Relaxed structures from a DFT study of a neutral B atom on C's site in H-covered 4H-SiC(000-1)

They can include metastable forms and reference structures, such as a clean host or a free molecule. Learned potentials proposed many of the starting structures, and made any amorphous part.

A slab (BC59H24Si60, net moment 1 μB), relaxed in r2SCAN+rVV10 with the first 36 atoms held:
144
Lattice="10.6518 0 0 -5.3259 9.2247 0 0 0 25" pbc="T T F"
H 1.775 0 6
H 7.101 0 6
H -0.888 1.538 6
H 4.438 1.538 6
H 1.775 3.075 6
H 7.101 3.075 6
H -0.888 4.612 6
H 4.438 4.612 6
H -3.551 6.15 6
H 1.775 6.15 6
H -0.888 7.687 6
H 4.438 7.687 6
Si 1.775 0 7.49
Si 7.101 0 7.49
Si -0.888 1.538 7.49
Si 4.438 1.538 7.49
Si 1.775 3.075 7.49
Si 7.101 3.075 7.49
Si -0.888 4.612 7.49
Si 4.438 4.612 7.49
Si -3.551 6.15 7.49
Si 1.775 6.15 7.49
Si -0.888 7.687 7.49
Si 4.438 7.687 7.49
C 3.551 0 8.117
C 8.877 0 8.117
C 0.888 1.538 8.117
C 6.213 1.538 8.117
C -1.775 3.075 8.117
C 3.551 3.075 8.117
C 0.888 4.612 8.117
C 6.213 4.612 8.117
C -1.775 6.15 8.117
C 3.551 6.15 8.117
C -4.438 7.687 8.117
C 0.888 7.687 8.117
Si 3.551 0.001 10.001
Si 8.876 0 10
Si 0.888 1.538 10.001
Si 6.213 1.538 10.001
Si -1.775 3.075 10
Si 3.55 3.075 10.001
Si 0.888 4.612 10.001
Si 6.213 4.612 10.001
Si 3.551 6.149 10.001
Si -1.775 6.15 10
Si -4.438 7.687 10
Si 0.888 7.687 10.001
C 0 0 10.627
C 5.326 0 10.628
C 2.663 1.538 10.629
C 7.989 1.537 10.627
C 0 3.075 10.627
C 5.325 3.075 10.629
C -2.663 4.613 10.627
C 2.663 4.612 10.63
C 0 6.149 10.627
C 5.326 6.15 10.628
C -2.663 7.688 10.628
C 2.663 7.686 10.628
Si 0 0 12.516
Si 5.326 0 12.518
Si 2.662 1.54 12.52
Si 7.989 1.538 12.516
Si 0 3.075 12.517
Si 5.324 3.076 12.52
Si -2.662 4.613 12.516
Si 2.662 4.611 12.521
Si 0.001 6.149 12.517
Si 5.326 6.15 12.518
Si -2.663 7.689 12.517
Si 2.663 7.685 12.517
C -1.775 3.075 13.149
C -1.775 6.151 13.149
C -4.438 7.688 13.15
C 3.55 9.223 13.149
C 3.551 0.002 13.154
C 0.886 1.537 13.152
C 6.213 1.538 13.152
C 3.55 3.075 13.162
C 0.887 4.612 13.154
C 6.215 4.613 13.15
C 3.552 6.148 13.155
C 0.888 7.686 13.151
Si 3.547 0.002 15.037
Si 0.885 1.54 15.036
Si 6.217 1.541 15.033
Si -1.775 3.075 15.031
Si 0.886 4.608 15.039
Si 6.217 4.612 15.032
Si 3.551 6.146 15.04
Si -1.775 6.151 15.03
Si -4.438 7.688 15.032
Si 0.889 7.685 15.032
Si 3.55 9.223 15.031
Si 3.542 3.079 15.051
C 1.774 0.001 15.664
C 4.443 1.539 15.673
C 9.758 1.535 15.66
C 1.766 3.071 15.675
C 7.104 3.076 15.662
C -0.891 4.614 15.663
C 4.448 4.612 15.673
C 1.776 6.147 15.665
C -3.548 6.153 15.659
C -0.886 7.69 15.664
C 4.439 7.686 15.664
C 1.775 9.223 15.661
Si 9.746 1.526 17.55
Si -3.535 6.164 17.547
Si 1.78 9.213 17.548
Si 1.767 0.006 17.555
Si 4.473 1.534 17.554
Si 1.734 3.053 17.588
Si 7.116 3.079 17.553
Si -0.898 4.618 17.552
Si 4.497 4.611 17.569
Si 1.776 6.136 17.555
Si -0.878 7.692 17.551
Si 4.445 7.683 17.552
C -1.772 3.073 18.149
C 6.263 4.63 18.15
C -4.435 7.686 18.15
C 0.891 7.686 18.15
C 3.545 0.011 18.158
C 0.839 1.508 18.153
C 6.239 1.535 18.152
C 0.856 4.626 18.156
C 3.551 6.144 18.159
C -1.772 6.167 18.15
C 3.542 9.21 18.15
B 3.505 3.103 18.396
H -1.774 3.072 19.249
H 6.248 4.625 19.249
H -4.433 7.685 19.25
H 3.549 0.011 19.257
H 0.855 1.511 19.252
H 6.227 1.534 19.252
H 0.868 4.629 19.256
H 3.548 6.143 19.259
H -1.777 6.163 19.25
H 0.891 7.687 19.25
H 3.542 9.216 19.25
H 3.529 3.107 19.603

A slab (BC59H24Si60, net moment 1 μB), relaxed in r2SCAN+rVV10 with the first 36 atoms held:
144
Lattice="10.6518 0 0 -5.3259 9.2247 0 0 0 25" pbc="T T F"
H 1.775 0 6
H 7.101 0 6
H -0.888 1.538 6
H 4.438 1.538 6
H 1.775 3.075 6
H 7.101 3.075 6
H -0.888 4.612 6
H 4.438 4.612 6
H -3.551 6.15 6
H 1.775 6.15 6
H -0.888 7.687 6
H 4.438 7.687 6
Si 1.775 0 7.49
Si 7.101 0 7.49
Si -0.888 1.538 7.49
Si 4.438 1.538 7.49
Si 1.775 3.075 7.49
Si 7.101 3.075 7.49
Si -0.888 4.612 7.49
Si 4.438 4.612 7.49
Si -3.551 6.15 7.49
Si 1.775 6.15 7.49
Si -0.888 7.687 7.49
Si 4.438 7.687 7.49
C 3.551 0 8.117
C 8.877 0 8.117
C 0.888 1.538 8.117
C 6.213 1.538 8.117
C -1.775 3.075 8.117
C 3.551 3.075 8.117
C 0.888 4.612 8.117
C 6.213 4.612 8.117
C -1.775 6.15 8.117
C 3.551 6.15 8.117
C -4.438 7.687 8.117
C 0.888 7.687 8.117
Si 8.878 0 10
Si 0.887 1.537 10
Si 6.215 1.537 10.002
Si -1.774 3.075 10
Si 3.551 3.075 10
Si 0.886 4.614 10
Si 6.213 4.612 10.001
Si -1.776 6.148 10
Si 3.55 6.152 10
Si 0.887 7.689 10.002
Si 6.212 7.686 10
Si -1.775 9.224 10.001
C 0.001 -0.001 10.629
C 5.325 0.001 10.631
C 2.661 1.537 10.624
C 7.995 1.537 10.624
C 0.001 3.075 10.629
C 5.326 3.075 10.628
C -2.663 4.611 10.63
C 2.661 4.615 10.623
C 5.325 6.149 10.63
C -0.001 6.151 10.631
C -2.665 7.684 10.624
C 2.662 7.688 10.631
Si 5.326 0.006 12.526
Si 2.658 1.535 12.512
Si 7.996 1.538 12.512
Si 0.001 3.075 12.52
Si 5.331 3.072 12.519
Si -2.663 4.611 12.522
Si 2.658 4.618 12.509
Si 5.325 6.147 12.521
Si -0.002 6.154 12.522
Si -2.668 7.683 12.511
Si 2.661 7.69 12.523
Si -5.326 9.223 12.52
C 6.232 1.541 13.14
C 3.545 3.079 13.135
C -1.787 9.218 13.14
C 8.879 0 13.156
C 0.887 1.537 13.157
C -1.771 3.076 13.155
C 0.888 4.614 13.154
C 6.213 4.61 13.159
C 3.549 6.147 13.156
C -1.777 6.152 13.157
C 0.886 7.691 13.161
C 6.211 7.684 13.154
Si 0.881 1.533 15.044
Si 6.256 1.56 15.033
Si -1.762 3.082 15.041
Si 3.514 3.094 15.007
Si 0.883 4.624 15.038
Si 6.218 4.603 15.046
Si 3.54 6.148 15.038
Si -1.783 6.151 15.04
Si 0.883 7.703 15.048
Si 6.2 7.675 15.039
Si -1.833 9.213 15.023
Si 3.557 9.223 15.041
C -0.886 1.538 15.671
C 1.761 3.079 15.676
C 7.139 3.092 15.681
C -0.881 4.623 15.671
C 4.438 4.604 15.68
C 7.097 6.148 15.672
C 1.772 6.153 15.671
C -0.894 7.691 15.684
C 4.434 7.675 15.671
C -3.585 9.206 15.679
C 1.797 9.22 15.683
B 4.466 1.519 15.756
Si 7.107 0.005 17.58
Si -0.881 1.535 17.563
Si 1.785 3.072 17.573
Si 7.109 3.066 17.577
Si -0.882 4.612 17.563
Si 4.438 4.599 17.577
Si 1.777 6.15 17.564
Si 7.103 6.145 17.564
Si -0.89 7.692 17.581
Si 4.442 7.682 17.563
Si -3.544 9.218 17.575
Si 4.453 1.525 17.712
C 0.892 1.535 18.158
C -1.763 3.074 18.162
C 3.539 3.094 18.236
C 0.891 4.612 18.159
C 6.217 4.608 18.16
C -1.774 6.143 18.16
C 3.553 6.148 18.158
C 0.891 7.686 18.162
C 6.213 7.679 18.161
C -1.791 9.196 18.246
C 3.562 9.22 18.161
C 6.253 1.536 18.25
H 0.893 1.537 19.259
H 6.383 1.539 19.344
H -1.752 3.075 19.262
H 3.48 3.185 19.332
H 0.888 4.618 19.259
H 6.215 4.609 19.261
H -1.78 6.137 19.26
H 3.548 6.151 19.259
H 0.892 7.685 19.263
H 6.208 7.672 19.262
H -1.859 9.094 19.341
H 3.573 9.221 19.261

A slab (BC59H24Si60, net moment 1 μB), relaxed in r2SCAN+rVV10 with the first 36 atoms held:
144
Lattice="10.6518 0 0 -5.3259 9.2247 0 0 0 25" pbc="T T F"
H 1.775 0 6
H 7.101 0 6
H -0.888 1.538 6
H 4.438 1.538 6
H 1.775 3.075 6
H 7.101 3.075 6
H -0.888 4.612 6
H 4.438 4.612 6
H -3.551 6.15 6
H 1.775 6.15 6
H -0.888 7.687 6
H 4.438 7.687 6
Si 1.775 0 7.49
Si 7.101 0 7.49
Si -0.888 1.538 7.49
Si 4.438 1.538 7.49
Si 1.775 3.075 7.49
Si 7.101 3.075 7.49
Si -0.888 4.612 7.49
Si 4.438 4.612 7.49
Si -3.551 6.15 7.49
Si 1.775 6.15 7.49
Si -0.888 7.687 7.49
Si 4.438 7.687 7.49
C 3.551 0 8.117
C 8.877 0 8.117
C 0.888 1.538 8.117
C 6.213 1.538 8.117
C -1.775 3.075 8.117
C 3.551 3.075 8.117
C 0.888 4.612 8.117
C 6.213 4.612 8.117
C -1.775 6.15 8.117
C 3.551 6.15 8.117
C -4.438 7.687 8.117
C 0.888 7.687 8.117
Si 3.55 0 10.001
Si 8.878 -0.001 10
Si 0.889 1.538 10.002
Si 6.213 1.538 10
Si -1.774 3.075 10
Si 3.55 3.076 10.002
Si 0.887 4.614 10
Si 6.213 4.612 10.001
Si -1.776 6.148 10
Si 3.55 6.151 10
Si 0.888 7.687 10
Si 6.213 7.686 10
C 0.002 0 10.631
C 2.664 1.537 10.631
C 7.992 1.537 10.623
C 0.001 3.075 10.631
C 5.326 3.075 10.628
C 2.66 4.617 10.624
C 7.988 4.611 10.63
C 5.325 6.149 10.63
C -0.001 6.15 10.629
C -2.665 7.684 10.624
C 2.663 7.689 10.629
C 0.001 9.223 10.624
Si 0.005 0.001 12.522
Si 2.668 1.541 12.525
Si 7.997 1.536 12.509
Si 0.004 3.075 12.523
Si 5.321 3.078 12.519
Si 2.66 4.619 12.512
Si 7.986 4.61 12.521
Si -0.002 6.149 12.52
Si 5.324 6.149 12.522
Si -2.664 7.68 12.511
Si 2.663 7.688 12.52
Si 0 9.219 12.512
C 6.22 1.534 13.136
C 3.544 3.093 13.14
C -1.776 9.212 13.139
C 8.878 0.001 13.154
C 0.892 1.538 13.161
C 8.875 3.072 13.156
C 0.886 4.614 13.156
C 6.212 4.611 13.159
C -1.777 6.146 13.154
C 3.55 6.155 13.155
C -4.436 7.687 13.157
C 0.887 7.686 13.157
Si 8.889 0.001 15.038
Si 0.904 1.542 15.048
Si 6.25 1.513 15.008
Si 3.546 3.122 15.033
Si 8.881 3.065 15.038
Si 0.882 4.617 15.041
Si 6.203 4.611 15.046
Si -1.779 6.132 15.039
Si 3.55 6.164 15.041
Si -4.433 7.681 15.04
Si 0.888 7.679 15.044
Si -1.756 9.169 15.022
C -0.883 1.536 15.671
C 1.759 3.093 15.683
C 7.094 3.07 15.68
C -0.897 4.603 15.671
C 4.434 4.653 15.681
C 7.101 6.145 15.672
C 1.776 6.151 15.671
C -0.886 7.648 15.678
C 4.445 7.698 15.671
C -3.543 9.222 15.684
C 1.788 9.213 15.676
B 4.409 1.554 15.756
Si 1.782 0.001 17.581
Si 7.095 0.007 17.573
Si -0.888 1.539 17.563
Si 1.777 3.083 17.579
Si 7.091 3.068 17.577
Si -0.894 4.613 17.563
Si 4.427 4.615 17.577
Si 7.097 6.149 17.564
Si 1.771 6.154 17.563
Si -0.896 7.689 17.575
Si 4.435 7.692 17.563
Si 4.422 1.545 17.712
C 8.876 0.003 18.159
C 0.885 1.54 18.161
C 6.236 1.537 18.236
C 8.874 3.076 18.158
C 0.878 4.62 18.161
C 6.208 4.614 18.16
C -1.782 6.146 18.161
C 3.544 6.16 18.162
C 0.883 7.69 18.158
C 6.208 7.686 18.159
C -1.792 9.197 18.245
C 3.53 3.109 18.25
H 8.881 0.003 19.26
H 0.884 1.54 19.263
H 6.346 1.531 19.332
H -1.772 3.074 19.259
H 3.467 3.223 19.344
H 0.873 4.63 19.261
H 6.21 4.612 19.261
H -1.785 6.138 19.262
H 3.539 6.17 19.262
H 0.885 7.691 19.259
H 6.205 7.678 19.26
H -1.845 9.088 19.34

A slab (BC59H24Si60, net moment 1 μB), relaxed in r2SCAN+rVV10 with the first 36 atoms held:
144
Lattice="10.6518 0 0 -5.3259 9.2247 0 0 0 25" pbc="T T F"
H 1.775 0 6
H 7.101 0 6
H -0.888 1.538 6
H 4.438 1.538 6
H 1.775 3.075 6
H 7.101 3.075 6
H -0.888 4.612 6
H 4.438 4.612 6
H -3.551 6.15 6
H 1.775 6.15 6
H -0.888 7.687 6
H 4.438 7.687 6
Si 1.775 0 7.49
Si 7.101 0 7.49
Si -0.888 1.538 7.49
Si 4.438 1.538 7.49
Si 1.775 3.075 7.49
Si 7.101 3.075 7.49
Si -0.888 4.612 7.49
Si 4.438 4.612 7.49
Si -3.551 6.15 7.49
Si 1.775 6.15 7.49
Si -0.888 7.687 7.49
Si 4.438 7.687 7.49
C 3.551 0 8.117
C 8.877 0 8.117
C 0.888 1.538 8.117
C 6.213 1.538 8.117
C -1.775 3.075 8.117
C 3.551 3.075 8.117
C 0.888 4.612 8.117
C 6.213 4.612 8.117
C -1.775 6.15 8.117
C 3.551 6.15 8.117
C -4.438 7.687 8.117
C 0.888 7.687 8.117
Si 8.877 0 10.003
Si 0.885 1.536 9.999
Si 6.217 1.531 9.996
Si -1.773 3.075 10.003
Si 3.544 3.079 10.01
Si 0.886 4.618 9.999
Si 6.215 4.617 9.998
Si -1.776 6.15 10.003
Si 3.548 6.156 9.997
Si -4.439 7.686 10.003
Si 0.888 7.687 10.003
Si -1.775 9.218 9.996
C 5.325 -0.001 10.632
C 2.659 1.519 10.612
C 7.991 1.538 10.634
C 0.004 3.076 10.633
C 5.341 3.072 10.614
C -2.662 4.611 10.634
C 2.655 4.632 10.611
C 5.324 6.149 10.632
C -0.003 6.152 10.634
C -2.664 7.684 10.633
C 2.662 7.692 10.634
C 5.326 9.223 10.634
Si 2.673 1.481 12.498
Si 8.001 1.536 12.525
Si 0.011 3.079 12.526
Si 5.371 3.054 12.491
Si -2.657 4.607 12.525
Si 2.653 4.663 12.508
Si -0.008 6.154 12.527
Si 5.319 6.151 12.526
Si -2.665 7.671 12.526
Si 2.664 7.701 12.527
Si 0.002 9.216 12.525
Si 5.328 9.219 12.525
C 8.882 0.009 13.165
C 0.886 1.536 13.167
C 6.226 1.523 13.165
C -1.773 3.074 13.163
B 3.522 3.09 13.19
C 0.866 4.627 13.166
C 6.21 4.615 13.167
C -1.782 6.144 13.165
C 3.551 6.189 13.165
C -4.437 7.686 13.163
C 0.89 7.687 13.163
C -1.77 9.189 13.164
Si 3.555 0.001 15.055
Si 8.88 0.001 15.051
Si 0.896 1.542 15.057
Si 6.209 1.536 15.058
Si -1.773 3.075 15.051
Si 3.553 3.075 15.11
Si 0.892 4.61 15.054
Si 6.206 4.61 15.059
Si -1.775 6.148 15.051
Si 3.554 6.148 15.054
Si -4.437 7.687 15.051
Si 0.89 7.686 15.05
C 1.778 0 15.682
C -0.885 1.538 15.681
C 4.447 1.522 15.72
C 1.759 3.076 15.722
C 7.101 3.074 15.682
C -0.888 4.612 15.682
C 4.446 4.628 15.723
C -3.55 6.149 15.68
C 1.778 6.149 15.683
C -0.886 7.684 15.681
C 4.44 7.689 15.682
C 1.778 9.224 15.68
Si 7.103 0 17.573
Si -0.886 1.537 17.574
Si 4.443 1.529 17.603
Si 1.769 3.076 17.605
Si 7.103 3.074 17.577
Si -0.886 4.613 17.574
Si 4.442 4.62 17.605
Si -3.549 6.149 17.573
Si 1.777 6.15 17.576
Si -0.887 7.686 17.573
Si 4.439 7.688 17.574
Si -3.549 9.224 17.576
C 8.878 0 18.168
C 0.885 1.531 18.185
C 6.223 1.536 18.184
C -1.773 3.075 18.169
C 3.552 3.074 18.193
C 0.884 4.619 18.186
C 6.222 4.612 18.185
C -1.774 6.149 18.168
C 3.548 6.158 18.186
C -4.437 7.686 18.168
C 0.888 7.688 18.168
C -1.777 9.217 18.185
H 8.877 0.001 19.269
H 0.874 1.508 19.285
H 6.247 1.536 19.285
H -1.772 3.074 19.27
H 3.553 3.073 19.295
H 0.873 4.642 19.286
H 6.248 4.611 19.286
H -1.775 6.15 19.269
H 3.534 6.179 19.287
H -4.437 7.685 19.269
H 0.888 7.69 19.269
H -1.79 9.195 19.285

A slab (BC59H23Si60), relaxed in r2SCAN+rVV10 with the first 36 atoms held:
143
Lattice="10.6518 0 0 -5.3259 9.2247 0 0 0 25" pbc="T T F"
H 1.775 0 6
H 7.101 0 6
H -0.888 1.538 6
H 4.438 1.538 6
H 1.775 3.075 6
H 7.101 3.075 6
H -0.888 4.612 6
H 4.438 4.612 6
H -3.551 6.15 6
H 1.775 6.15 6
H -0.888 7.687 6
H 4.438 7.687 6
Si 1.775 0 7.49
Si 7.101 0 7.49
Si -0.888 1.538 7.49
Si 4.438 1.538 7.49
Si 1.775 3.075 7.49
Si 7.101 3.075 7.49
Si -0.888 4.612 7.49
Si 4.438 4.612 7.49
Si -3.551 6.15 7.49
Si 1.775 6.15 7.49
Si -0.888 7.687 7.49
Si 4.438 7.687 7.49
C 3.551 0 8.117
C 8.877 0 8.117
C 0.888 1.538 8.117
C 6.213 1.538 8.117
C -1.775 3.075 8.117
C 3.551 3.075 8.117
C 0.888 4.612 8.117
C 6.213 4.612 8.117
C -1.775 6.15 8.117
C 3.551 6.15 8.117
C -4.438 7.687 8.117
C 0.888 7.687 8.117
Si 3.551 0.001 10.001
Si 8.876 0 10
Si 0.888 1.538 10.001
Si 6.213 1.538 10.001
Si -1.775 3.075 10
Si 3.551 3.075 10.002
Si 0.888 4.612 10.001
Si 6.213 4.612 10.001
Si -1.775 6.15 10
Si 3.551 6.149 10.001
Si -4.438 7.687 10
Si 0.888 7.687 10
C 0 0 10.627
C 5.326 0 10.628
C 2.663 1.538 10.63
C 7.989 1.538 10.627
C 0 3.075 10.628
C 5.325 3.075 10.63
C -2.663 4.612 10.627
C 2.663 4.612 10.63
C 0 6.15 10.627
C 5.326 6.15 10.628
C -2.663 7.687 10.627
C 2.663 7.687 10.627
Si 0 0 12.516
Si 5.326 0 12.518
Si 2.664 1.539 12.522
Si 7.989 1.538 12.516
Si 0 3.075 12.518
Si 5.324 3.075 12.522
Si -2.663 4.612 12.516
Si 2.664 4.611 12.522
Si 0 6.15 12.516
Si 5.326 6.15 12.518
Si -2.663 7.687 12.516
Si 2.663 7.687 12.516
C 8.876 0 13.148
C -1.775 6.15 13.148
C 0.887 1.537 13.152
C 6.214 1.537 13.152
C 3.551 3.075 13.163
C 8.875 3.075 13.151
C 0.887 4.613 13.152
C 6.214 4.613 13.152
C 3.551 6.151 13.152
C -4.438 7.688 13.151
C 0.888 7.686 13.151
C -1.775 9.224 13.152
Si 8.877 0 15.029
Si 0.882 1.534 15.035
Si 6.22 1.535 15.035
Si 8.874 3.075 15.034
Si 0.882 4.616 15.035
Si 6.22 4.615 15.035
Si -1.775 6.15 15.029
Si 3.55 6.156 15.035
Si -4.437 7.689 15.034
Si 0.889 7.685 15.034
Si -1.776 9.218 15.035
Si 3.551 3.075 15.055
C 1.776 0.002 15.666
C 4.445 1.526 15.661
C 9.759 1.537 15.662
C 1.762 3.075 15.661
C 7.099 3.075 15.666
C -0.893 4.613 15.662
C 4.445 4.624 15.661
C 1.776 6.148 15.666
C -3.547 6.154 15.662
C -0.886 7.682 15.662
C 4.44 7.692 15.662
C 1.779 9.221 15.662
Si 1.777 0.003 17.559
Si 4.487 1.453 17.578
Si 9.741 1.531 17.553
Si 1.678 3.075 17.578
Si 7.098 3.075 17.559
Si -0.911 4.618 17.553
Si 4.487 4.697 17.578
Si 1.777 6.147 17.559
Si -3.534 6.167 17.553
Si -0.881 7.664 17.553
Si 4.445 7.71 17.553
Si 1.792 9.208 17.553
B 3.551 3.075 17.965
C 8.871 3.075 18.148
C -4.435 7.692 18.148
C 0.89 7.683 18.148
C 8.876 0 18.15
C 0.843 1.513 18.161
C 6.258 1.511 18.161
C 0.843 4.637 18.161
C 6.258 4.639 18.161
C -1.775 6.15 18.15
C 3.552 6.201 18.161
C -1.774 9.173 18.161
H 8.874 3.075 19.249
H -4.437 7.69 19.249
H 0.889 7.685 19.249
H 8.876 0 19.251
H 0.837 1.508 19.261
H 6.265 1.508 19.261
H 0.836 4.642 19.261
H 6.265 4.642 19.261
H -1.775 6.15 19.251
H 3.55 6.209 19.261
H -1.776 9.165 19.261
